Relaxed structures: Pnma PbCl2(100) on Fd-3m Si(111)

3 cells of PbCl2(100) on 10 of Si(111), with [011] along [2-31]; the film is strained by +3.9% and +0.0% in the plane and −1.9% along its normal. The learned potential PET-MAD placed the film on the substrate, for up to three pairs of terminations. DFT then relaxed up to 6 Å on each side of the interface, with the rest of the substrate held and the rest of the film rigid, and the same atoms of each slab alone.

The interface (60 Cl, 10 H, 30 Pb and 160 Si atoms), relaxed in r2SCAN+rVV10:
260
Lattice="-1.9202 9.9774 0 -11.5209 -6.6516 0 0 0 60.48" pbc="T T F"
H -11.509 -6.646 7.862
H -9.589 -3.32 7.862
H -5.749 -3.32 7.862
H -11.509 0.006 7.862
H -7.669 0.006 7.862
H -3.829 0.006 7.862
H -9.589 3.332 7.862
H -5.749 3.332 7.862
H -1.909 3.332 7.862
H -3.829 6.657 7.862
Si -11.512 -6.648 9.355
Si -9.592 -3.322 9.355
Si -5.752 -3.322 9.355
Si -11.512 0.004 9.355
Si -7.672 0.004 9.355
Si -3.832 0.004 9.355
Si -9.592 3.33 9.355
Si -5.752 3.33 9.355
Si -1.911 3.33 9.355
Si -3.832 6.656 9.355
Si -11.513 -2.215 10.112
Si -7.673 -2.215 10.112
Si -9.593 1.111 10.112
Si -5.753 1.111 10.112
Si -1.913 1.111 10.112
Si -11.513 4.437 10.112
Si -7.673 4.437 10.112
Si -3.833 4.437 10.112
Si -5.753 7.763 10.112
Si -1.913 7.763 10.112
Si -11.512 -2.214 12.461
Si -7.671 -2.214 12.461
Si -9.591 1.112 12.461
Si -5.751 1.112 12.461
Si -1.911 1.112 12.461
Si -11.512 4.438 12.461
Si -7.671 4.438 12.461
Si -3.831 4.438 12.461
Si -5.751 7.764 12.461
Si -1.911 7.764 12.461
Si -11.511 -4.431 13.24
Si -9.591 -1.106 13.24
Si -5.751 -1.106 13.24
Si -11.511 2.22 13.24
Si -7.671 2.22 13.24
Si -3.831 2.22 13.24
Si -9.591 5.546 13.24
Si -5.751 5.546 13.24
Si -1.911 5.546 13.24
Si -3.831 8.872 13.24
Si -11.521 -4.434 15.587
Si -7.681 -4.434 15.587
Si -9.601 -1.109 15.587
Si -5.76 -1.109 15.587
Si -1.92 -1.109 15.587
Si -11.521 2.217 15.587
Si -7.681 2.217 15.587
Si -3.84 2.217 15.587
Si -5.76 5.543 15.587
Si -1.92 5.543 15.587
Si -9.601 -3.326 16.371
Si -5.76 -3.326 16.371
Si -11.521 0 16.371
Si -7.681 0 16.371
Si -3.84 0 16.371
Si 0 0 16.371
Si -9.601 3.326 16.371
Si -5.76 3.326 16.371
Si -1.92 3.326 16.371
Si -3.84 6.652 16.371
Si -9.601 -3.326 18.723
Si -5.76 -3.326 18.723
Si -11.521 0 18.723
Si -7.681 0 18.723
Si -3.84 0 18.723
Si 0 0 18.723
Si -9.601 3.326 18.723
Si -5.76 3.326 18.723
Si -1.92 3.326 18.723
Si -3.84 6.652 18.723
Si -9.601 -5.543 19.506
Si -11.521 -2.217 19.506
Si -7.681 -2.217 19.506
Si -3.84 -2.217 19.506
Si -9.601 1.109 19.506
Si -5.76 1.109 19.506
Si -1.92 1.109 19.506
Si -7.681 4.434 19.506
Si -3.84 4.434 19.506
Si -1.92 7.76 19.506
Si -9.601 -5.543 21.858
Si -11.521 -2.217 21.858
Si -7.681 -2.217 21.858
Si -3.84 -2.217 21.858
Si -9.601 1.109 21.858
Si -5.76 1.109 21.858
Si -1.92 1.109 21.858
Si -7.681 4.434 21.858
Si -3.84 4.434 21.858
Si -1.92 7.76 21.858
Si -11.521 -4.434 22.642
Si -7.681 -4.434 22.642
Si -9.601 -1.109 22.642
Si -5.76 -1.109 22.642
Si -1.92 -1.109 22.642
Si -11.521 2.217 22.642
Si -7.681 2.217 22.642
Si -3.84 2.217 22.642
Si -5.76 5.543 22.642
Si -1.92 5.543 22.642
Si -11.521 -4.434 24.994
Si -7.681 -4.434 24.994
Si -9.601 -1.109 24.994
Si -5.76 -1.109 24.994
Si -1.92 -1.109 24.994
Si -11.521 2.217 24.994
Si -7.681 2.217 24.994
Si -3.84 2.217 24.994
Si -5.76 5.543 24.994
Si -1.92 5.543 24.994
Si -9.601 -3.326 25.778
Si -5.76 -3.326 25.778
Si -11.521 0 25.778
Si -7.681 0 25.778
Si -3.84 0 25.778
Si 0 0 25.778
Si -9.601 3.326 25.778
Si -5.76 3.326 25.778
Si -1.92 3.326 25.778
Si -3.84 6.652 25.778
Si -9.577 -3.295 28.109
Si -11.528 0.001 28.125
Si -7.695 -0.012 28.134
Si -3.847 -0.037 28.13
Si -9.589 3.316 28.132
Si -5.742 3.334 28.139
Si -1.94 3.328 28.135
Si -1.918 9.97 28.114
Si -5.759 -3.295 28.157
Si -3.873 6.637 28.157
Si -9.592 -5.515 28.841
Si -11.517 -2.233 28.86
Si -9.608 1.1 28.94
Si -5.765 1.1 28.874
Si -1.928 1.093 28.864
Si -7.672 4.448 28.889
Si -1.942 7.751 28.888
Si -7.684 -2.207 28.994
Si -3.844 -2.219 29.032
Si -3.838 4.424 29.014
Si -9.586 -5.488 31.184
Si -11.477 -2.128 31.186
Si -5.777 1.036 31.22
Si -1.918 1.004 31.206
Si -7.613 4.493 31.238
Si -1.985 7.753 31.226
Si -9.623 0.992 31.317
Si -3.85 -2.2 31.434
Si -7.762 -2.102 31.384
Si -3.839 4.474 31.422
Si -11.564 -4.388 31.814
Si -11.55 2.245 31.8
Si -7.646 -4.384 31.936
Si -3.835 2.15 31.928
Si -7.694 2.23 31.87
Si -1.848 5.574 32.075
Si -5.804 -1.093 32.249
Si -3.802 8.851 32.245
Si -5.77 5.556 32.26
Si -9.7 -1.132 32.382
Cl -11.773 2.538 33.912
Cl -11.718 -4.459 34.007
Cl -3.802 1.615 34.055
Cl -7.517 2.275 34.051
Cl -9.405 5.456 34.097
Pb -12.312 -1.394 34.624
Pb -5.878 -0.209 35.009
Pb -1.373 -0.606 35.086
Pb -6.02 5.219 35.11
Cl -3.45 4.619 35.163
Cl -3.778 -1.997 35.718
Pb -9.541 -3.32 36.219
Cl -8.68 -0.554 36.24
Pb -9.98 1.925 36.296
Cl -1.489 7.385 36.262
Cl -11.91 4.09 37.279
Cl -7.748 3.053 37.392
Cl -2.957 1.845 37.54
Cl -7.267 -3.449 37.749
Cl -11.412 -2.419 37.984
Cl -4.56 5.546 38.158
Cl -6.051 -0.129 38.589
Cl -3.453 8.853 38.682
Cl -10.505 1.192 38.826
Pb -4.954 3.063 39.228
Pb -0.867 1.708 39.378
Pb -4.182 -2.067 39.62
Pb -8.663 -0.958 39.62
Pb -9.537 4.228 39.567
Pb -1.622 6.802 39.62
Cl -9.545 -3.881 40.319
Cl -2.505 3.879 40.319
Cl -6.985 4.988 40.319
Cl -3.595 0.22 41.228
Cl -8.075 1.328 41.228
Cl -12.556 2.437 41.228
Cl -6.592 -2.111 41.547
Cl -11.072 -1.003 41.547
Cl -4.032 6.758 41.547
Cl -0.636 1.993 42.459
Cl -5.117 3.102 42.459
Cl -9.597 4.21 42.459
Pb -6.003 0.181 43.159
Pb -10.484 1.29 43.159
Pb -3.443 9.05 43.159
Pb -9.53 -3.706 43.336
Pb -2.49 4.054 43.336
Pb -6.97 5.163 43.336
Cl -4.16 -1.891 44.032
Cl -8.641 -0.783 44.032
Cl -1.6 6.978 44.032
Cl -3.075 1.768 44.954
Cl -7.555 2.876 44.954
Cl -12.036 3.985 44.954
Cl -7.108 -3.66 45.263
Cl -11.588 -2.551 45.263
Cl -4.548 5.209 45.263
Cl -6.031 -0.002 46.17
Cl -10.511 1.107 46.17
Cl -3.471 8.867 46.17
Pb -0.659 1.81 46.872
Pb -5.139 2.919 46.872
Pb -9.619 4.028 46.872
Pb -4.182 -2.067 47.041
Pb -8.663 -0.958 47.041
Pb -1.622 6.802 47.041
Cl -9.544 -3.869 47.742
Cl -2.503 3.891 47.742
Cl -6.984 5 47.742
Cl -3.611 0.177 48.641
Cl -8.092 1.286 48.641
Cl -12.572 2.395 48.641
Cl -6.604 -2.09 48.994
Cl -11.085 -0.982 48.994
Cl -4.044 6.778 48.994
Cl -0.7 1.863 49.933
Cl -5.18 2.972 49.933
Cl -9.661 4.08 49.933
Pb -5.981 0.239 50.474
Pb -10.461 1.347 50.474
Pb -3.42 9.107 50.474
Pb -9.153 -3.255 50.898
Pb -2.112 4.505 50.898
Pb -6.592 5.614 50.898
Cl -4.068 -1.612 51.698
Cl -8.548 -0.503 51.698
Cl -1.508 7.257 51.698
Cl -6.981 -3.741 52.509
Cl -11.462 -2.632 52.509
Cl -4.421 5.128 52.509

The strained slab of Pnma PbCl2(100) alone (60 Cl and 30 Pb atoms), relaxed in r2SCAN+rVV10:
90
Lattice="-1.9202 9.9774 0 -11.5209 -6.6516 0 0 0 32" pbc="T T F"
Cl -12.81 2.095 6.637
Cl -3.582 0.069 6.691
Cl -4.149 6.453 7.249
Cl -10.994 -1.255 7.429
Cl -5.067 3.21 7.362
Cl -0.518 1.957 7.637
Cl -9.743 4.171 7.561
Pb -3.567 8.916 8.345
Pb -10.939 1.488 8.37
Pb -1.843 4.281 8.432
Pb -5.279 0.774 8.627
Pb -6.346 5.278 8.628
Pb -9.531 -4.03 8.667
Cl -4.287 -1.865 9.543
Cl -1.631 6.976 9.621
Cl -3.287 1.782 10.192
Cl -7.397 3.014 10.332
Cl -12.026 3.854 10.355
Cl -7.254 -3.603 10.658
Cl -11.64 -2.681 10.665
Cl -4.524 5.183 10.686
Cl -10.387 0.992 11.466
Cl -6.151 -0.004 11.607
Cl -3.509 8.872 11.662
Pb -9.506 4.076 12.188
Pb -5.192 2.9 12.293
Pb -0.625 1.771 12.434
Pb -4.196 -2.075 12.515
Pb -8.676 -0.967 12.515
Pb -1.636 6.793 12.515
Cl -9.559 -3.89 13.214
Cl -2.518 3.871 13.214
Cl -6.999 4.979 13.214
Cl -3.609 0.211 14.123
Cl -8.089 1.32 14.123
Cl -12.569 2.428 14.123
Cl -6.605 -2.12 14.442
Cl -11.086 -1.011 14.442
Cl -4.045 6.749 14.442
Cl -0.65 1.984 15.354
Cl -5.13 3.093 15.354
Cl -9.611 4.202 15.354
Pb -6.017 0.172 16.053
Pb -10.497 1.281 16.053
Pb -3.457 9.041 16.053
Pb -9.544 -3.715 16.231
Pb -2.503 4.045 16.231
Pb -6.983 5.154 16.231
Cl -4.174 -1.9 16.927
Cl -8.655 -0.791 16.927
Cl -1.614 6.969 16.927
Cl -3.089 1.759 17.849
Cl -7.569 2.868 17.849
Cl -12.049 3.976 17.849
Cl -7.122 -3.669 18.158
Cl -11.602 -2.56 18.158
Cl -4.561 5.2 18.158
Cl -6.045 -0.011 19.065
Cl -10.525 1.098 19.065
Cl -3.484 8.858 19.065
Pb -0.672 1.802 19.767
Pb -5.153 2.91 19.767
Pb -9.633 4.019 19.767
Pb -4.196 -2.075 19.936
Pb -8.676 -0.967 19.936
Pb -1.636 6.793 19.936
Cl -9.558 -3.878 20.637
Cl -2.517 3.882 20.637
Cl -6.997 4.991 20.637
Cl -3.625 0.169 21.536
Cl -8.105 1.277 21.536
Cl -12.586 2.386 21.536
Cl -6.618 -2.099 21.889
Cl -11.098 -0.99 21.889
Cl -4.058 6.77 21.889
Cl -0.714 1.854 22.828
Cl -5.194 2.963 22.828
Cl -9.674 4.071 22.828
Pb -5.994 0.23 23.369
Pb -10.475 1.338 23.369
Pb -3.434 9.099 23.369
Pb -9.166 -3.264 23.793
Pb -2.126 4.496 23.793
Pb -6.606 5.605 23.793
Cl -4.082 -1.621 24.593
Cl -8.562 -0.512 24.593
Cl -1.521 7.248 24.593
Cl -6.995 -3.75 25.404
Cl -11.476 -2.641 25.404
Cl -4.435 5.119 25.404

The interface (60 Cl, 10 H, 30 Pb and 160 Si atoms), relaxed in r2SCAN+rVV10:
260
Lattice="-1.9202 9.9774 0 -11.5209 -6.6516 0 0 0 60.48" pbc="T T F"
H -11.509 -6.646 7.034
H -9.589 -3.32 7.034
H -5.749 -3.32 7.034
H -11.509 0.006 7.034
H -7.669 0.006 7.034
H -3.829 0.006 7.034
H -9.589 3.332 7.034
H -5.749 3.332 7.034
H -1.909 3.332 7.034
H -3.829 6.657 7.034
Si -11.512 -6.648 8.528
Si -9.592 -3.322 8.528
Si -5.752 -3.322 8.528
Si -11.512 0.004 8.528
Si -7.672 0.004 8.528
Si -3.832 0.004 8.528
Si -9.592 3.33 8.528
Si -5.752 3.33 8.528
Si -1.911 3.33 8.528
Si -3.832 6.656 8.528
Si -11.513 -2.215 9.284
Si -7.673 -2.215 9.284
Si -9.593 1.111 9.284
Si -5.753 1.111 9.284
Si -1.913 1.111 9.284
Si -11.513 4.437 9.284
Si -7.673 4.437 9.284
Si -3.833 4.437 9.284
Si -5.753 7.763 9.284
Si -1.913 7.763 9.284
Si -11.512 -2.214 11.633
Si -7.671 -2.214 11.633
Si -9.591 1.112 11.633
Si -5.751 1.112 11.633
Si -1.911 1.112 11.633
Si -11.512 4.438 11.633
Si -7.671 4.438 11.633
Si -3.831 4.438 11.633
Si -5.751 7.764 11.633
Si -1.911 7.764 11.633
Si -11.511 -4.431 12.413
Si -9.591 -1.106 12.413
Si -5.751 -1.106 12.413
Si -11.511 2.22 12.413
Si -7.671 2.22 12.413
Si -3.831 2.22 12.413
Si -9.591 5.546 12.413
Si -5.751 5.546 12.413
Si -1.911 5.546 12.413
Si -3.831 8.872 12.413
Si -11.521 -4.434 14.759
Si -7.681 -4.434 14.759
Si -9.601 -1.109 14.759
Si -5.76 -1.109 14.759
Si -1.92 -1.109 14.759
Si -11.521 2.217 14.759
Si -7.681 2.217 14.759
Si -3.84 2.217 14.759
Si -5.76 5.543 14.759
Si -1.92 5.543 14.759
Si -9.601 -3.326 15.543
Si -5.76 -3.326 15.543
Si -11.521 0 15.543
Si -7.681 0 15.543
Si -3.84 0 15.543
Si 0 0 15.543
Si -9.601 3.326 15.543
Si -5.76 3.326 15.543
Si -1.92 3.326 15.543
Si -3.84 6.652 15.543
Si -9.601 -3.326 17.895
Si -5.76 -3.326 17.895
Si -11.521 0 17.895
Si -7.681 0 17.895
Si -3.84 0 17.895
Si 0 0 17.895
Si -9.601 3.326 17.895
Si -5.76 3.326 17.895
Si -1.92 3.326 17.895
Si -3.84 6.652 17.895
Si -9.601 -5.543 18.679
Si -11.521 -2.217 18.679
Si -7.681 -2.217 18.679
Si -3.84 -2.217 18.679
Si -9.601 1.109 18.679
Si -5.76 1.109 18.679
Si -1.92 1.109 18.679
Si -7.681 4.434 18.679
Si -3.84 4.434 18.679
Si -1.92 7.76 18.679
Si -9.601 -5.543 21.031
Si -11.521 -2.217 21.031
Si -7.681 -2.217 21.031
Si -3.84 -2.217 21.031
Si -9.601 1.109 21.031
Si -5.76 1.109 21.031
Si -1.92 1.109 21.031
Si -7.681 4.434 21.031
Si -3.84 4.434 21.031
Si -1.92 7.76 21.031
Si -11.521 -4.434 21.814
Si -7.681 -4.434 21.814
Si -9.601 -1.109 21.814
Si -5.76 -1.109 21.814
Si -1.92 -1.109 21.814
Si -11.521 2.217 21.814
Si -7.681 2.217 21.814
Si -3.84 2.217 21.814
Si -5.76 5.543 21.814
Si -1.92 5.543 21.814
Si -11.521 -4.434 24.166
Si -7.681 -4.434 24.166
Si -9.601 -1.109 24.166
Si -5.76 -1.109 24.166
Si -1.92 -1.109 24.166
Si -11.521 2.217 24.166
Si -7.681 2.217 24.166
Si -3.84 2.217 24.166
Si -5.76 5.543 24.166
Si -1.92 5.543 24.166
Si -9.601 -3.326 24.95
Si -5.76 -3.326 24.95
Si -11.521 0 24.95
Si -7.681 0 24.95
Si -3.84 0 24.95
Si 0 0 24.95
Si -9.601 3.326 24.95
Si -5.76 3.326 24.95
Si -1.92 3.326 24.95
Si -3.84 6.652 24.95
Si -11.521 -6.62 27.307
Si -9.638 -3.342 27.306
Si -11.509 -0.029 27.3
Si -7.669 0.03 27.3
Si -3.854 0.009 27.319
Si -9.601 3.335 27.307
Si -5.761 3.313 27.326
Si -1.913 3.332 27.317
Si -7.661 6.626 27.301
Si -3.868 6.631 27.299
Si -7.689 -2.221 27.93
Si -1.93 7.762 27.948
Si -3.842 -2.207 28.095
Si -9.609 1.108 28.06
Si -1.93 1.112 28.111
Si -11.511 4.43 28.131
Si -7.682 4.418 28.127
Si -3.834 4.422 28.11
Si -11.525 -2.22 28.165
Si -5.766 1.106 28.166
Si -7.661 -2.179 30.246
Si -1.867 7.735 30.274
Si -9.575 1.149 30.407
Si -3.853 -2.221 30.466
Si -1.924 1.108 30.487
Si -11.507 4.413 30.515
Si -7.7 4.389 30.501
Si -3.776 4.452 30.473
Si -11.499 -2.167 30.562
Si -5.854 1.126 30.562
Si -7.666 -4.353 31.14
Si -3.777 8.821 31.074
Si -11.509 -4.431 31.237
Si -9.506 -1.08 31.174
Si -5.796 -1.138 31.206
Si -11.551 2.16 31.227
Si -3.868 2.215 31.245
Si -5.747 5.516 31.16
Si -1.9 5.633 31.297
Si -7.755 2.225 31.428
Cl -5.71 5.522 33.223
Cl -11.477 -4.539 33.306
Pb -7.379 -2.388 33.252
Cl -3.823 2.236 33.316
Pb -2.137 7.777 33.357
Pb -9.393 0.778 33.641
Cl -10.005 -1.663 35.175
Cl -7.211 0.544 35.248
Cl -5.736 -2.827 35.328
Cl -2.197 -0.598 35.287
Cl -2.876 5.941 35.268
Cl -11.616 1.661 35.42
Cl -8.523 -4.818 36.069
Cl -1.374 3.026 36.274
Cl -5.903 4.094 36.256
Pb -4.898 7.37 36.926
Pb -12.071 -0.763 37.088
Pb -10.972 -5.623 37.217
Pb -7.68 -1.692 37.153
Pb -3.907 2.215 37.237
Pb -8.376 3.353 37.277
Cl -4.986 -0.664 37.885
Cl -9.466 0.423 37.96
Cl -2.369 8.098 38.002
Cl -10.466 -3.319 38.794
Cl -3.45 4.427 38.849
Cl -8.018 5.577 38.846
Cl -2.012 1.027 39.169
Cl -6.492 2.135 39.169
Cl -10.973 3.244 39.169
Cl -7.577 -1.521 40.082
Cl -12.057 -0.412 40.082
Cl -5.017 7.348 40.082
Pb -8.464 -4.441 40.781
Pb -1.423 3.319 40.781
Pb -5.904 4.427 40.781
Pb -4.95 -0.569 40.959
Pb -9.43 0.54 40.959
Pb -2.39 8.3 40.959
Cl -11.101 -5.405 41.655
Cl -4.061 2.355 41.655
Cl -8.541 3.464 41.655
Cl -5.536 -2.855 42.577
Cl -10.016 -1.746 42.577
Cl -2.975 6.014 42.577
Cl -2.528 -0.522 42.886
Cl -7.008 0.586 42.886
Cl -11.489 1.695 42.886
Cl -8.492 -4.624 43.793
Cl -1.451 3.136 43.793
Cl -5.931 4.245 43.793
Pb -7.6 -1.703 44.495
Pb -12.08 -0.595 44.495
Pb -5.04 7.165 44.495
Pb -11.123 -5.58 44.663
Pb -4.083 2.18 44.663
Pb -8.563 3.288 44.663
Cl -4.965 -0.743 45.363
Cl -9.446 0.366 45.363
Cl -2.405 8.126 45.363
Cl -10.536 -3.294 46.272
Cl -3.495 4.466 46.272
Cl -7.976 5.575 46.272
Cl -2.012 1.027 46.59
Cl -6.492 2.135 46.59
Cl -10.973 3.244 46.59
Cl -7.556 -1.528 47.496
Cl -12.036 -0.419 47.496
Cl -4.995 7.341 47.496
Pb -8.751 -4.484 48.216
Pb -1.711 3.276 48.216
Pb -6.191 4.384 48.216
Pb -4.935 -0.625 48.438
Pb -9.415 0.483 48.438
Pb -2.375 8.243 48.438
Cl -11.147 -5.35 49.259
Cl -4.106 2.41 49.259
Cl -8.586 3.519 49.259
Cl -5.481 -3.02 49.942
Cl -9.961 -1.912 49.942
Cl -2.92 5.848 49.942
Cl -2.552 -0.684 50.378
Cl -7.032 0.424 50.378
Cl -11.512 1.533 50.378
Pb -7.576 -1.667 51.895
Pb -12.057 -0.558 51.895
Pb -5.016 7.202 51.895
Cl -5.097 -1.381 53.218
Cl -9.577 -0.273 53.218
Cl -2.536 7.487 53.218

The strained slab of Pnma PbCl2(100) alone (60 Cl and 30 Pb atoms), relaxed in r2SCAN+rVV10:
90
Lattice="-1.9202 9.9774 0 -11.5209 -6.6516 0 0 0 34.56" pbc="T T F"
Cl -7.498 -0.976 6.785
Cl -11.977 0.13 6.786
Cl -4.934 7.894 6.785
Pb -5.051 -0.67 8.097
Pb -9.53 0.438 8.099
Pb -2.486 8.198 8.099
Cl -5.548 -2.77 9.622
Cl -10.032 -1.662 9.623
Cl -2.987 6.097 9.623
Cl -2.616 -0.455 10.051
Cl -7.096 0.66 10.053
Cl -11.574 1.767 10.056
Cl -8.454 -4.772 10.721
Cl -1.417 2.99 10.72
Cl -5.893 4.096 10.723
Pb -7.663 -1.721 11.559
Pb -12.145 -0.614 11.561
Pb -5.103 7.145 11.561
Pb -10.844 -5.639 11.771
Pb -3.801 2.122 11.774
Pb -8.281 3.23 11.773
Cl -5.028 -0.824 12.513
Cl -9.513 0.285 12.511
Cl -2.471 8.045 12.513
Cl -10.521 -3.393 13.399
Cl -3.481 4.37 13.4
Cl -7.962 5.479 13.4
Cl -2.048 0.943 13.726
Cl -6.529 2.052 13.726
Cl -11.009 3.161 13.726
Cl -7.614 -1.604 14.639
Cl -12.094 -0.495 14.639
Cl -5.053 7.265 14.639
Pb -8.501 -4.525 15.338
Pb -1.46 3.236 15.338
Pb -5.94 4.344 15.338
Pb -4.987 -0.652 15.516
Pb -9.467 0.457 15.516
Pb -2.426 8.217 15.516
Cl -11.138 -5.488 16.212
Cl -4.098 2.272 16.212
Cl -8.578 3.381 16.212
Cl -5.572 -2.938 17.134
Cl -10.053 -1.829 17.134
Cl -3.012 5.931 17.134
Cl -2.565 -0.605 17.443
Cl -7.045 0.503 17.443
Cl -11.525 1.612 17.443
Cl -8.528 -4.707 18.35
Cl -1.488 3.053 18.35
Cl -5.968 4.161 18.35
Pb -7.636 -1.786 19.051
Pb -12.117 -0.678 19.051
Pb -5.076 7.082 19.051
Pb -11.16 -5.664 19.22
Pb -4.119 2.097 19.22
Pb -8.6 3.205 19.22
Cl -5.002 -0.826 19.919
Cl -9.482 0.283 19.919
Cl -2.442 8.043 19.919
Cl -10.573 -3.377 20.828
Cl -3.532 4.383 20.828
Cl -8.012 5.491 20.828
Cl -2.048 0.943 21.147
Cl -6.529 2.052 21.147
Cl -11.009 3.161 21.147
Cl -7.592 -1.611 22.053
Cl -12.073 -0.502 22.053
Cl -5.032 7.258 22.053
Pb -8.788 -4.568 22.772
Pb -1.748 3.193 22.772
Pb -6.228 4.301 22.772
Pb -4.971 -0.708 22.995
Pb -9.452 0.4 22.995
Pb -2.411 8.16 22.995
Cl -11.183 -5.433 23.816
Cl -4.143 2.327 23.816
Cl -8.623 3.436 23.816
Cl -5.517 -3.103 24.499
Cl -9.997 -1.995 24.499
Cl -2.957 5.765 24.499
Cl -2.588 -0.768 24.935
Cl -7.069 0.341 24.935
Cl -11.549 1.45 24.935
Pb -7.613 -1.75 26.451
Pb -12.093 -0.642 26.451
Pb -5.053 7.119 26.451
Cl -5.133 -1.465 27.775
Cl -9.614 -0.356 27.775
Cl -2.573 7.404 27.775
